Relaxed structures from a DFT study of an O vacancy in amorphous In-Ga oxide (In:Ga = 1:2)

They can include metastable forms and reference structures, such as a clean host or a free molecule. Learned potentials proposed many of the starting structures, and made any amorphous part.

A periodic cell (Ga48In24O107, charge +2), relaxed in HSE06:
179
Lattice="13.1035 0 0 0 13.1035 0 0 0 13.1035" pbc="T T T"
O 5.441 1.199 0.14
O 3.443 2.835 0.064
Ga 4.296 6.144 0.083
O 3.174 9.886 0.062
In 9.632 9.969 0.114
O 0.481 8.18 0.301
O 7.855 7.019 0.842
O 8.554 2.828 0.853
O 0.899 11.466 0.944
Ga 3.463 1.242 1.03
O 6.011 9.286 1.047
O 10.314 0.686 1.093
O 6.109 3.56 1.094
O 3.533 7.718 1.176
In 7.815 4.909 1.346
O 11.138 10.957 1.252
In 6.995 1.541 1.476
O 11.673 3.215 1.539
Ga 4.268 9.374 1.532
Ga 0.447 3.03 1.64
Ga 11.654 5.16 1.63
Ga 10.077 2.423 1.801
O 4.485 5.516 1.848
Ga 7.41 8.438 1.934
O 8.532 9.917 1.879
O 1.745 1.839 2.033
O 9.784 5.191 2.141
Ga 0.259 7.851 2.108
O 11.844 6.864 2.441
O 7.002 12.737 2.39
O 0.285 4.672 2.506
In 11.012 12.469 2.57
O 3.995 0.722 2.677
Ga 5.224 3.935 2.685
In 1.458 10.884 2.824
Ga 3.586 6.801 2.897
O 3.358 10.144 2.901
O 1.718 6.963 3.034
Ga 7.991 11.325 2.997
O 0.091 9.379 3.156
O 6.812 4.878 3.42
O 6.378 2.24 3.463
O 9.508 2.502 3.529
In 9.943 6.71 3.494
O 7.824 7.593 3.518
O 4.877 8.134 3.463
O 3.71 3.351 3.623
Ga 2.744 1.666 3.709
O 11.959 0.612 3.832
O 9.517 11.916 3.877
In 5.609 0.261 3.955
Ga 0.742 5.68 3.977
O 1.632 12.521 3.976
O 7.263 10.229 4.29
O 4.184 5.958 4.547
In 6.157 6.677 4.545
O 10.093 8.496 4.464
Ga 4.255 9.578 4.545
In 7.799 3.312 4.601
O 4.835 11.432 4.734
In 12.015 9.057 4.835
O 1.341 1.841 4.95
O 12.825 6.816 5.027
Ga 8.339 8.862 5.035
Ga 0.252 0.246 5.064
In 10.732 1.932 5.118
Ga 3.532 4.375 5.163
O 3.956 0.915 5.278
O 12.061 3.675 5.289
O 1.677 4.66 5.262
O 9.904 5.56 5.315
O 7.036 12.844 5.43
O 11.662 11.063 5.52
O 2.723 9.869 5.635
In 2.967 12.072 5.622
Ga 9.88 11.516 5.675
Ga 6.374 11.076 5.798
Ga 0.648 3.227 5.91
O 5.518 9.2 5.932
O 8.803 2.205 6.041
O 7.546 7.425 6.046
O 7.264 4.737 6.299
O 12.125 0.996 6.376
Ga 11.314 4.96 6.394
O 8.851 10.113 6.381
O 4.555 3.645 6.465
O 1.031 12.371 6.495
Ga 8.61 5.977 6.58
Ga 0.332 7.229 6.745
O 12.756 8.917 6.749
Ga 7.851 0.748 6.81
Ga 4.563 1.808 6.769
O 9.463 12.778 6.915
O 2.088 7.544 7.243
O 5.023 6.496 7.259
In 12.877 10.955 7.32
Ga 2.667 9.373 7.396
O 6.152 1.327 7.543
O 12.579 5.792 7.497
Ga 5.745 8.255 7.466
O 6.598 11.184 7.635
O 3.606 11.842 7.584
O 0.527 2.931 7.739
Ga 6.079 4.953 7.72
O 10.642 3.917 7.78
O 9.673 6.265 8.018
Ga 3.305 6.379 7.97
Ga 12.745 1.353 8.056
O 3.274 1.569 8.107
O 2.468 4.784 8.126
Ga 8.212 10.195 8.16
O 4.183 8.976 8.429
O 7.118 8.726 8.549
O 1.427 10.177 8.523
Ga 2.627 13.012 8.647
O 8.45 1.341 8.665
Ga 9.801 2.582 8.68
O 11.611 11.377 8.903
O 0.761 0.161 9.004
O 5.562 3.795 9.001
In 0.475 4.662 8.982
O 7.071 5.979 9.041
O 9.738 9.168 8.958
In 10.023 12.807 8.999
O 11.216 1.402 9.092
In 5.1 11.266 9.054
In 3.557 3.294 9.23
Ga 10.412 5.089 9.406
In 8.642 7.484 9.352
O 8.596 11.434 9.469
In 6.556 1.906 9.586
O 3.632 6.637 9.784
O 9.166 3.78 9.945
Ga 11 9.964 9.956
O 3.505 12.244 10.1
O 11.956 4.19 10.192
Ga 1.057 9.718 10.236
O 0.542 6.356 10.361
Ga 4.089 8.409 10.362
O 6.302 12.805 10.445
O 12.507 8.984 10.516
O 2.163 4.067 10.625
O 4.639 2.156 10.737
O 10.246 6.506 10.656
O 5.175 9.893 10.663
Ga 0.59 0.124 10.85
Ga 2.244 5.96 10.837
In 6.419 5.864 10.947
O 2.333 8.667 11.019
Ga 7.92 12.077 11.052
O 9.278 0.216 11.236
O 1.917 1.251 11.194
O 7.753 7.637 11.279
O 1.023 11.335 11.351
In 4.535 0.235 11.506
O 7.088 2.681 11.48
O 10.753 10.722 11.618
In 12.113 7.211 11.69
Ga 8.756 3.364 11.757
O 5.079 7.467 11.865
O 12.242 0.137 11.968
Ga 2.027 2.846 12.015
Ga 11.983 3.847 12.005
O 10.506 2.696 12.116
O 5.081 4.842 12.06
In 6.455 9.141 12.078
O 7.861 10.677 12.235
Ga 10.569 0.844 12.338
O 8.286 5.102 12.309
Ga 5.342 2.998 12.42
Ga 9.08 6.831 12.364
O 2.542 6.296 12.566
O 0.437 3.222 12.842
O 10.375 8.044 12.828
In 12.387 11.253 12.757
Ga 2.272 11.404 12.824
O 11.773 5.455 12.892
Ga 2.261 8.176 12.898
O 3.306 12.822 13.089

A periodic cell (Ga48In24O107, charge +2), relaxed in r2SCAN:
179
Lattice="13.1035 0 0 0 13.1035 0 0 0 13.1035" pbc="T T T"
O 3.305 2.63 0.006
O 3.061 9.953 0.079
O 3.088 12.787 0.137
In 9.256 10.35 0.207
O 0.683 8.233 0.483
In 7.531 0.825 0.798
O 8.519 8.495 0.865
O 0.53 11.181 0.868
O 5.938 9.511 1.005
O 10.899 0.78 1.143
Ga 3.04 1.211 1.148
O 8.54 2.679 1.113
O 6.247 6.484 1.11
O 5.819 3.567 1.228
O 9.678 5.965 1.245
In 7.663 4.763 1.304
O 3.722 7.691 1.295
Ga 11.605 5.378 1.475
Ga 4.193 9.569 1.514
O 10.948 10.01 1.594
O 9.031 11.922 1.587
Ga 0.323 3.126 1.669
O 11.517 3.483 1.744
Ga 6.883 8.124 1.753
Ga 10.135 2.324 1.983
O 1.548 1.812 2.126
O 0.423 4.835 2.322
Ga 0.498 7.844 2.31
In 10.032 7.916 2.255
In 11.061 12.036 2.328
O 11.942 6.997 2.36
O 4.243 1.184 2.555
O 6.924 13.028 2.566
Ga 5.179 2.943 2.797
In 1.304 11.117 2.852
O 3.286 10.202 2.951
Ga 3.616 7.091 3.096
O 1.814 6.908 3.241
Ga 8.16 11.869 3.231
O 7.769 7.757 3.308
O 0.239 9.374 3.304
O 7.452 4.861 3.377
O 12.732 12.421 3.405
O 3.551 3.318 3.636
O 4.99 8.246 3.604
Ga 2.732 1.575 3.812
O 9.647 2.223 3.76
O 2.175 12.756 3.877
O 6.332 2.414 4.131
Ga 0.616 5.504 4.054
O 4.515 5.782 4.089
O 7.514 10.42 4.136
In 5.693 0.393 4.151
O 10.096 8.706 4.213
O 9.777 12.287 4.185
In 6.491 6.423 4.378
Ga 4.402 9.721 4.564
In 8.129 3.447 4.75
Ga 8.336 8.852 4.828
O 5.016 11.532 4.788
Ga 0.375 0.143 4.883
In 12.049 8.928 4.89
O 1.297 1.83 4.957
O 12.523 4.135 4.978
O 12.85 6.873 5.019
Ga 3.697 4.452 5.061
O 3.996 1.005 5.339
O 1.904 4.797 5.33
O 9.822 5.246 5.27
In 10.173 1.027 5.355
O 7.271 12.852 5.467
O 2.899 9.896 5.692
O 11.64 10.865 5.715
In 3.097 12.079 5.682
Ga 0.831 3.339 5.846
Ga 6.642 11.069 5.831
Ga 9.916 11.292 5.826
O 7.628 7.456 5.925
O 12.125 0.909 5.996
O 5.736 9.405 6.002
Ga 11.382 4.922 6.187
O 7.274 4.839 6.258
O 1.053 12.197 6.263
O 8.673 10.078 6.414
O 8.746 2.149 6.452
O 4.643 3.794 6.496
Ga 8.724 6.032 6.496
Ga 4.568 1.946 6.808
Ga 0.38 7.161 6.756
O 12.81 8.836 6.85
O 9.576 12.697 7
O 5.029 6.544 7.141
Ga 7.701 0.436 7.178
O 2.153 7.485 7.19
Ga 5.854 8.26 7.426
Ga 2.71 9.281 7.39
In 12.961 10.885 7.367
O 12.584 5.748 7.478
O 6.078 1.327 7.639
O 0.531 2.907 7.599
O 10.701 3.944 7.624
Ga 6.043 4.981 7.619
O 3.681 12.044 7.646
Ga 12.738 1.327 7.73
O 6.855 11.537 7.742
Ga 3.354 6.351 7.975
O 9.666 6.367 8.001
O 3.247 1.698 8.127
Ga 9.575 2.568 8.2
O 2.521 4.746 8.165
Ga 8.305 10.27 8.324
O 4.259 8.955 8.377
O 1.53 10.157 8.522
O 11.128 1.508 8.565
O 7.146 8.828 8.598
Ga 2.622 0.043 8.736
O 0.694 0.125 8.775
O 8.418 1.159 8.893
In 0.515 4.596 8.92
O 7.027 6.054 8.992
O 11.761 11.296 9.046
In 5.129 11.385 9.045
O 5.61 3.878 9.051
O 9.762 9.222 9.1
In 10.319 12.854 9.143
Ga 10.437 5.029 9.193
In 3.577 3.344 9.344
In 8.62 7.474 9.445
In 6.486 1.869 9.665
O 9.113 3.751 9.681
O 8.833 11.547 9.701
O 3.697 6.615 9.77
O 11.982 4.181 10.131
O 0.714 6.359 10.208
Ga 1.11 9.772 10.248
Ga 10.986 10.021 10.185
O 3.471 12.303 10.15
Ga 4.148 8.452 10.291
O 6.223 12.892 10.386
O 10.261 6.342 10.588
O 5.197 10 10.591
Ga 0.275 13.067 10.646
O 2.094 4.031 10.709
In 6.561 5.14 10.733
O 12.568 9.036 10.744
O 4.587 2.163 10.803
Ga 2.361 5.929 10.886
O 2.382 8.682 10.995
O 11.599 0.237 11.052
O 1.611 1.119 11.085
Ga 7.825 12.271 11.052
O 0.96 11.378 11.243
In 12.164 6.933 11.334
O 7.071 2.981 11.381
O 8.039 7.765 11.445
Ga 8.85 3.461 11.528
In 4.429 0.205 11.63
O 5.103 7.668 11.765
Ga 11.99 3.756 11.923
O 10.763 10.704 11.902
Ga 1.863 2.671 11.955
In 6.532 9.165 11.971
O 8.746 0.405 12.132
O 10.443 2.727 12.105
O 5.04 4.814 12.068
O 7.575 10.922 12.244
O 8.276 5.125 12.261
Ga 10.556 0.853 12.416
Ga 9.334 6.842 12.486
Ga 5.209 2.96 12.595
O 2.784 6.36 12.583
O 10.892 7.934 12.713
O 12.057 5.367 12.775
Ga 1.957 11.412 12.831
O 0.285 2.945 12.873
Ga 2.403 8.179 12.884
O 5.679 1.117 13.039
Ga 4.709 6.401 13.066
In 12.266 9.687 13.062

A periodic cell (Ga48In24O107, charge +2), relaxed in HSE06:
179
Lattice="13.1035 0 0 0 13.1035 0 0 0 13.1035" pbc="T T T"
O 3.308 2.617 0.012
O 3.079 9.932 0.11
O 3.086 12.799 0.123
In 9.25 10.363 0.202
O 0.686 8.248 0.479
In 7.532 0.825 0.8
O 0.543 11.187 0.858
O 8.519 8.565 0.952
O 5.915 9.483 0.984
O 10.895 0.77 1.136
O 8.549 2.664 1.11
O 6.262 6.478 1.084
Ga 3.039 1.203 1.158
O 5.835 3.553 1.233
O 9.677 5.976 1.22
In 7.662 4.766 1.289
O 3.711 7.648 1.274
Ga 11.607 5.373 1.473
Ga 4.191 9.522 1.593
O 10.97 10.05 1.574
O 9.03 11.921 1.587
Ga 0.331 3.133 1.666
O 11.521 3.48 1.74
Ga 6.872 8.12 1.758
Ga 10.144 2.318 1.975
O 1.562 1.832 2.135
In 10.103 7.956 2.171
O 0.416 4.831 2.329
O 11.958 6.991 2.345
Ga 0.507 7.853 2.305
In 11.051 12.05 2.332
O 4.239 1.186 2.569
O 6.928 13.039 2.572
Ga 5.208 2.916 2.798
O 3.238 10.317 2.93
In 1.275 11.137 2.85
Ga 3.616 7.093 3.086
O 1.817 6.907 3.227
Ga 8.154 11.864 3.221
O 0.226 9.376 3.301
O 7.495 4.812 3.364
O 7.64 7.744 3.356
O 12.717 12.436 3.407
O 4.867 8.399 3.453
O 3.6 3.344 3.637
Ga 2.746 1.597 3.824
O 9.675 2.216 3.758
O 2.147 12.782 3.906
Ga 0.621 5.508 4.05
O 6.356 2.393 4.134
O 7.525 10.431 4.149
In 5.699 0.38 4.165
O 4.551 5.875 4.155
O 10.074 8.675 4.155
O 9.766 12.296 4.179
In 6.574 6.32 4.437
Ga 4.351 9.771 4.554
In 8.158 3.42 4.745
Ga 8.321 8.83 4.802
O 5.001 11.547 4.822
Ga 0.387 0.161 4.878
In 12.016 8.917 4.861
O 1.316 1.851 4.969
O 12.544 4.143 4.992
O 12.857 6.88 4.994
Ga 3.721 4.486 5.052
O 4.007 1.018 5.342
In 10.202 1.018 5.342
O 1.923 4.803 5.312
O 9.828 5.219 5.315
O 7.256 12.838 5.491
O 2.879 9.928 5.704
O 11.597 10.835 5.704
In 3.072 12.106 5.702
Ga 6.63 11.047 5.843
Ga 9.882 11.29 5.814
Ga 0.853 3.355 5.854
O 7.681 7.435 5.933
O 12.139 0.936 5.988
O 5.724 9.363 5.951
Ga 11.395 4.895 6.205
O 7.271 4.85 6.251
O 1.02 12.2 6.271
O 8.776 2.15 6.437
O 8.66 10.071 6.415
O 4.647 3.81 6.488
Ga 8.749 6.025 6.538
Ga 0.377 7.165 6.726
Ga 4.573 1.966 6.808
O 12.788 8.828 6.81
O 9.577 12.711 6.974
Ga 7.722 0.499 7.142
O 5.032 6.543 7.18
O 2.147 7.485 7.17
In 12.937 10.859 7.334
Ga 5.818 8.28 7.42
Ga 2.688 9.283 7.387
O 12.598 5.751 7.462
O 6.085 1.34 7.63
O 0.528 2.919 7.601
Ga 6.049 4.987 7.634
Ga 12.752 1.33 7.729
O 10.713 3.942 7.651
O 6.807 11.463 7.749
O 3.653 12.057 7.66
Ga 3.342 6.359 7.974
O 3.264 1.713 8.135
O 9.661 6.352 8.06
Ga 9.6 2.561 8.214
O 2.514 4.754 8.184
Ga 8.274 10.243 8.321
O 4.235 8.96 8.367
O 1.487 10.131 8.51
O 11.134 1.48 8.556
O 7.138 8.78 8.582
O 0.702 0.146 8.79
Ga 2.623 0.068 8.753
O 8.417 1.171 8.867
In 0.507 4.61 8.915
O 5.599 3.862 9.041
O 7.051 6.005 9.027
O 11.738 11.268 9.011
In 5.112 11.395 9.05
O 9.722 9.21 9.135
In 10.322 12.829 9.105
Ga 10.437 5.022 9.228
In 3.576 3.35 9.351
In 8.591 7.465 9.48
In 6.478 1.851 9.656
O 9.14 3.729 9.699
O 8.82 11.562 9.668
O 3.666 6.636 9.763
O 11.992 4.182 10.136
O 0.69 6.35 10.227
Ga 1.101 9.781 10.248
Ga 10.976 10.013 10.179
O 3.49 12.333 10.156
Ga 4.139 8.458 10.29
O 6.226 12.897 10.39
O 10.269 6.34 10.635
O 5.209 9.988 10.566
O 2.107 4.034 10.711
In 6.571 5.076 10.739
Ga 0.284 13.072 10.659
O 4.592 2.167 10.809
O 12.561 9.041 10.752
Ga 2.348 5.933 10.876
O 11.603 0.214 11.05
O 2.38 8.705 10.997
Ga 7.829 12.263 11.041
O 1.603 1.137 11.087
O 0.982 11.383 11.248
O 7.084 2.956 11.356
In 12.173 6.949 11.37
Ga 8.859 3.428 11.534
O 8.056 7.77 11.491
In 4.44 0.218 11.638
O 5.102 7.667 11.745
Ga 11.996 3.753 11.925
O 10.754 10.684 11.897
Ga 1.872 2.679 11.958
In 6.512 9.163 11.983
O 8.746 0.388 12.139
O 10.458 2.71 12.104
O 5.058 4.805 12.077
O 7.586 10.902 12.215
O 8.281 5.088 12.256
Ga 10.558 0.835 12.408
Ga 9.364 6.794 12.458
Ga 5.198 2.955 12.609
O 2.786 6.366 12.558
O 12.052 5.362 12.776
O 10.897 7.935 12.759
Ga 1.989 11.387 12.842
O 0.298 2.963 12.875
Ga 2.411 8.181 12.883
O 5.69 1.119 13.04
Ga 4.713 6.408 13.048
In 12.278 9.714 13.054

A periodic cell (Ga48In24O107), relaxed in r2SCAN:
179
Lattice="13.1035 0 0 0 13.1035 0 0 0 13.1035" pbc="T T T"
O 5.459 1.2 0.059
In 9.282 10.186 0.128
Ga 4.657 6.201 0.219
O 0.769 8.299 0.448
O 0.608 11.195 0.806
O 6.494 6.553 0.895
O 8.691 8.326 0.923
Ga 3.366 1.28 1.033
O 10.742 0.653 1.127
O 6.06 3.532 1.103
O 6.019 9.513 1.064
O 8.614 2.821 1.216
O 3.685 7.797 1.226
In 7.886 4.93 1.339
In 6.927 1.614 1.532
Ga 4.236 9.557 1.52
O 11.092 9.91 1.529
Ga 0.425 3.04 1.629
Ga 11.69 5.25 1.592
O 11.636 3.297 1.719
Ga 6.997 8.102 1.733
O 9.057 11.551 1.666
O 9.845 5.761 1.809
O 4.29 5.367 1.924
O 1.717 1.809 2.008
Ga 10.181 2.255 1.977
O 0.428 4.739 2.349
In 10.238 7.846 2.269
Ga 0.605 7.887 2.271
In 11.006 11.913 2.332
O 12.128 6.949 2.373
O 4.148 0.891 2.602
O 6.871 12.929 2.553
Ga 5.269 3.936 2.761
In 1.288 11.142 2.792
Ga 3.623 6.772 2.936
O 3.267 10.214 2.909
O 1.81 6.88 3.246
Ga 8.117 11.798 3.191
O 0.293 9.383 3.317
O 6.941 4.909 3.363
O 7.715 7.783 3.375
O 12.672 12.427 3.355
O 4.881 8.141 3.506
O 6.457 2.395 3.634
Ga 2.744 1.557 3.683
O 3.72 3.277 3.658
O 9.643 2.242 3.753
O 2.076 12.708 3.908
Ga 0.575 5.546 4.03
In 5.597 0.442 4.087
O 10.138 8.682 4.201
O 9.719 12.288 4.171
O 7.517 10.434 4.264
In 6.267 6.658 4.426
Ga 4.278 9.626 4.493
In 8.072 3.455 4.639
O 4.332 5.908 4.602
O 4.918 11.461 4.737
Ga 0.355 0.125 4.838
O 1.262 1.837 4.804
O 12.384 4.136 4.941
Ga 8.383 8.836 4.857
In 12.088 8.969 4.893
Ga 3.529 4.364 5.101
O 12.806 6.871 5.06
O 3.941 0.951 5.333
In 10.152 1.017 5.334
O 1.755 4.706 5.317
O 9.709 5.197 5.277
O 7.075 12.909 5.492
O 2.821 9.855 5.685
O 11.633 10.901 5.706
In 3.035 12.03 5.664
Ga 0.657 3.245 5.758
Ga 6.47 11.076 5.777
Ga 9.886 11.301 5.826
O 5.64 9.286 5.896
O 12.125 0.969 5.954
O 7.575 7.434 5.95
O 7.201 4.724 6.21
Ga 11.3 4.898 6.188
O 1 12.229 6.286
O 8.71 2.187 6.4
O 8.843 9.929 6.439
O 4.524 3.577 6.462
Ga 8.586 5.966 6.481
Ga 0.305 7.148 6.797
Ga 4.475 1.716 6.88
O 12.82 8.864 6.869
O 9.492 12.733 6.915
Ga 7.708 0.526 7.099
O 2.092 7.433 7.231
Ga 5.777 4.663 7.305
O 5.106 6.443 7.318
Ga 5.802 8.242 7.375
Ga 2.632 9.23 7.373
In 12.902 10.936 7.405
O 12.479 5.75 7.521
O 0.46 2.87 7.553
O 10.692 3.918 7.646
O 6.769 11.323 7.646
O 3.706 12.149 7.608
O 6.059 1.346 7.694
Ga 12.695 1.262 7.737
Ga 3.352 6.361 8.007
O 2.545 4.731 8.121
O 9.332 6.172 8.097
O 3.161 1.699 8.176
Ga 9.584 2.531 8.197
O 4.195 8.852 8.336
Ga 8.306 10.143 8.257
O 7.121 8.689 8.543
O 1.52 10.181 8.509
O 11.083 1.405 8.57
Ga 2.593 0.035 8.778
O 0.665 0.054 8.767
O 8.393 1.172 8.815
In 0.522 4.556 8.892
O 5.671 4.016 9.008
In 5.15 11.424 9.007
O 9.758 9.062 9.056
O 11.654 11.287 9.056
Ga 10.416 4.995 9.229
In 3.634 3.363 9.33
In 10.248 12.884 9.499
In 8.51 7.414 9.55
O 8.726 11.431 9.563
In 6.616 1.968 9.701
O 9.129 3.699 9.714
O 3.747 6.559 9.802
Ga 10.962 9.91 10.113
O 3.5 12.262 10.132
O 11.998 4.19 10.16
O 0.756 6.33 10.178
Ga 1.121 9.762 10.233
Ga 4.163 8.442 10.286
O 6.247 12.897 10.371
O 10.321 6.396 10.53
O 5.237 9.971 10.504
In 6.247 5.801 10.563
O 4.688 2.179 10.719
O 2.107 4.017 10.652
O 12.593 8.99 10.721
Ga 0.39 13.084 10.669
O 1.75 1.175 10.894
Ga 2.384 5.888 10.92
O 2.409 8.68 10.96
Ga 7.82 12.169 11.01
O 11.799 0.308 11.155
O 1.009 11.364 11.226
O 9.147 0.269 11.408
In 12.236 6.842 11.37
O 7.138 2.866 11.537
O 8.245 8.175 11.502
In 4.494 0.227 11.567
Ga 8.819 3.577 11.568
O 5.102 7.628 11.78
O 10.764 10.615 11.83
Ga 1.915 2.657 11.918
Ga 11.98 3.703 11.956
O 5.045 4.867 11.992
In 6.448 9.21 12.028
O 10.412 2.732 12.141
O 7.571 10.932 12.291
Ga 10.566 0.859 12.402
O 8.601 5.243 12.424
Ga 9.379 6.97 12.373
Ga 5.31 3.061 12.451
O 2.746 6.347 12.597
O 0.327 2.879 12.815
O 12.055 5.298 12.841
O 10.985 7.83 12.77
Ga 2.056 11.422 12.797
Ga 2.503 8.199 12.857
O 3.358 2.761 13.032
In 12.352 9.709 12.978
O 3.207 10.014 13.099
O 3.074 12.888 13.082

A periodic cell (Ga48In24O107), relaxed in HSE06:
179
Lattice="13.1035 0 0 0 13.1035 0 0 0 13.1035" pbc="T T T"
O 5.509 1.211 0.051
In 9.288 10.206 0.139
Ga 4.664 6.207 0.212
O 0.774 8.312 0.46
O 0.626 11.187 0.809
O 6.507 6.546 0.897
O 8.711 8.34 0.906
O 6.017 9.505 1.035
O 10.73 0.653 1.125
Ga 3.327 1.275 1.055
O 6.071 3.538 1.112
O 8.609 2.818 1.235
O 3.689 7.799 1.22
In 7.894 4.929 1.341
Ga 4.24 9.554 1.517
O 11.093 9.932 1.527
In 6.924 1.625 1.554
Ga 0.415 3.052 1.626
Ga 11.678 5.257 1.588
O 11.63 3.298 1.712
Ga 7.013 8.108 1.695
O 9.055 11.548 1.682
O 9.838 5.764 1.831
O 4.297 5.377 1.916
O 1.705 1.825 2.024
Ga 10.179 2.257 1.981
O 12.113 6.966 2.346
In 10.226 7.842 2.269
Ga 0.599 7.885 2.276
In 11.001 11.923 2.336
O 0.401 4.743 2.356
O 4.134 0.882 2.61
O 6.878 12.946 2.577
Ga 5.276 3.955 2.759
In 1.288 11.134 2.796
Ga 3.622 6.776 2.925
O 3.273 10.221 2.902
O 1.81 6.868 3.228
Ga 8.116 11.806 3.203
O 0.297 9.38 3.324
O 6.948 4.915 3.368
O 7.698 7.826 3.351
O 12.668 12.416 3.356
O 4.86 8.147 3.504
O 6.463 2.396 3.643
Ga 2.747 1.554 3.7
O 3.738 3.272 3.653
O 9.648 2.247 3.759
O 2.068 12.69 3.926
Ga 0.583 5.54 4.033
In 5.591 0.444 4.094
O 10.136 8.671 4.191
O 9.718 12.299 4.17
O 7.531 10.455 4.294
In 6.27 6.686 4.391
Ga 4.267 9.63 4.495
In 8.071 3.458 4.64
O 4.357 5.899 4.576
Ga 0.353 0.11 4.844
O 1.269 1.82 4.822
O 4.904 11.458 4.756
Ga 8.385 8.839 4.857
In 12.076 8.97 4.879
O 12.4 4.133 4.954
O 12.817 6.874 5.037
Ga 3.543 4.368 5.084
O 3.944 0.947 5.343
In 10.162 1.023 5.33
O 1.769 4.69 5.3
O 9.714 5.174 5.29
O 7.037 12.912 5.523
O 2.824 9.86 5.697
O 11.609 10.886 5.71
In 3.026 12.028 5.685
Ga 0.671 3.24 5.761
Ga 6.451 11.072 5.791
Ga 9.868 11.309 5.827
O 7.597 7.409 5.902
O 5.638 9.261 5.882
O 12.125 0.966 5.954
O 7.214 4.701 6.235
Ga 11.301 4.875 6.192
O 0.981 12.208 6.291
O 8.726 2.196 6.391
O 8.851 9.925 6.447
O 4.518 3.587 6.456
Ga 8.585 5.954 6.476
Ga 0.298 7.144 6.775
O 12.809 8.854 6.841
Ga 4.476 1.732 6.881
O 9.476 12.754 6.888
Ga 7.718 0.587 7.076
O 2.078 7.423 7.224
Ga 5.77 4.671 7.3
O 5.09 6.441 7.316
Ga 5.768 8.25 7.383
Ga 2.612 9.218 7.373
In 12.885 10.911 7.393
O 12.484 5.747 7.506
O 0.454 2.873 7.553
O 3.683 12.151 7.628
Ga 12.696 1.263 7.737
O 6.058 1.361 7.696
O 10.702 3.909 7.656
O 6.722 11.25 7.658
Ga 3.341 6.365 8.015
O 2.534 4.737 8.144
O 9.334 6.167 8.091
O 3.177 1.714 8.187
Ga 9.596 2.529 8.211
O 4.166 8.821 8.334
Ga 8.289 10.127 8.255
O 7.129 8.646 8.516
O 1.49 10.152 8.505
O 11.08 1.382 8.566
O 0.677 0.079 8.777
Ga 2.599 0.06 8.796
O 8.383 1.197 8.807
In 0.517 4.564 8.886
O 5.653 4.016 8.996
O 11.652 11.274 9.048
In 5.143 11.45 9.024
O 9.738 9.068 9.088
Ga 10.421 4.997 9.225
In 3.637 3.372 9.338
In 8.511 7.401 9.538
O 8.716 11.451 9.526
In 10.26 12.869 9.504
In 6.61 1.972 9.698
O 9.15 3.703 9.718
O 3.728 6.563 9.807
Ga 10.969 9.901 10.12
O 3.524 12.306 10.145
O 12.008 4.189 10.158
O 0.745 6.316 10.197
Ga 1.119 9.767 10.24
Ga 4.154 8.435 10.29
O 6.251 12.901 10.382
O 10.329 6.396 10.52
O 5.241 9.957 10.475
In 6.25 5.788 10.562
O 4.699 2.189 10.724
O 2.126 4.018 10.663
O 12.597 8.994 10.729
Ga 0.396 13.088 10.673
O 1.742 1.182 10.913
Ga 2.378 5.886 10.925
O 2.408 8.69 10.966
Ga 7.827 12.166 10.992
O 11.805 0.296 11.161
O 1.032 11.374 11.223
O 9.167 0.246 11.397
In 12.229 6.839 11.369
O 7.146 2.885 11.514
O 8.214 8.129 11.489
In 4.51 0.255 11.588
Ga 8.827 3.586 11.562
O 5.101 7.633 11.777
O 10.768 10.594 11.838
Ga 1.923 2.665 11.924
Ga 11.98 3.708 11.955
O 5.057 4.867 12.001
In 6.448 9.207 12
O 10.417 2.729 12.135
O 7.597 10.906 12.255
Ga 10.57 0.86 12.398
O 8.64 5.236 12.443
Ga 9.383 6.97 12.352
Ga 5.33 3.061 12.458
O 2.751 6.357 12.593
O 10.986 7.827 12.75
O 0.336 2.904 12.817
O 12.042 5.299 12.839
Ga 2.069 11.423 12.799
Ga 2.502 8.204 12.86
O 3.368 2.731 13.035
In 12.35 9.701 12.993
O 3.211 10.014 13.101
O 3.09 12.888 13.088
